Relaxed point defects in Gd2Ge2O7 (P1)

Each is one defect in a periodic cell, named by the atoms that it adds and removes. Nearby atoms may have rearranged, and its site needn't be the most stable one. Unless it was free, the lattice is the bulk crystal's, which may come from another functional.

One interstitial Ag atom (AgGd12Ge12O42, net moment 1 μB), relaxed in r2SCAN with the lattice free:
67
Lattice="6.8129 -0.0839 -0.051 0.1701 6.9096 0.0744 -5.4851 0.7138 18.7715" pbc="T T T"
O 0.268 4.607 0.528
O 2.587 6.788 0.585
O 2.813 2.985 0.854
O 4.666 5.325 1.648
O 5.434 2.8 2.184
Ge 3.252 6.204 2.209
O -0.034 0.214 2.277
O 2.132 5.05 2.839
Ge -0.447 1.669 3.128
Gd 3.227 3.03 3.114
Gd -0.18 4.868 3.078
O 3.375 0.62 3.215
O 0.944 2.701 3.543
O 4.681 4.558 4.406
O -1.109 1.465 4.725
O 0.507 4.82 5.309
Gd 3.756 0.265 5.532
O 3.137 2.563 5.481
O 1.5 0.408 5.958
Gd 0.724 2.557 5.977
Ge 4.317 3.812 5.969
Ge 0.625 6.028 6.539
O 3.437 5.094 6.77
O -0.915 6.893 6.957
O -1.233 3.265 7.061
O 3.607 0.732 8.011
O 0.832 5.333 8.115
O 1.535 2.759 8.246
Ge -1.482 7.035 8.663
Gd 2.853 4.753 8.919
Ge 2.539 1.675 9.285
Gd -0.578 3.507 9.321
O -1.796 5.485 9.378
O -0.744 1.193 9.596
O 3.817 2.906 9.747
Ag 1.2 6.719 10.113
O 1.097 4.603 10.674
O 1.77 1.845 11.016
O -0.955 3.353 11.798
Gd -3.3 3.103 12.217
Ge 0.402 4.4 12.284
O 3.335 5.26 12.286
O -2.248 1.013 12.497
Gd 0.059 1.28 12.484
O -0.034 5.863 13.111
O 1.279 3.229 13.268
Ge -3.174 6.757 13.251
O 2.06 0.654 13.727
O -2.852 3.068 14.523
O -0.328 1.476 14.895
O -2.453 6.266 14.92
Gd 1.901 2.436 15.404
Gd -0.027 6.019 15.412
Ge -1.54 2.594 15.539
O 1.844 4.751 15.472
Ge -3.746 5.921 16.07
O -0.61 3.881 16.262
O 2.024 7.153 16.573
O -2.531 1.712 16.751
O -2.995 5.134 17.465
O -0.563 6.495 17.638
O -4.937 2.931 17.93
Ge -1.767 0.906 18.121
Ge -3.999 4.22 18.644
Gd 1.318 0.683 18.712
O -0.547 1.969 18.718
Gd -0.585 4.285 18.728
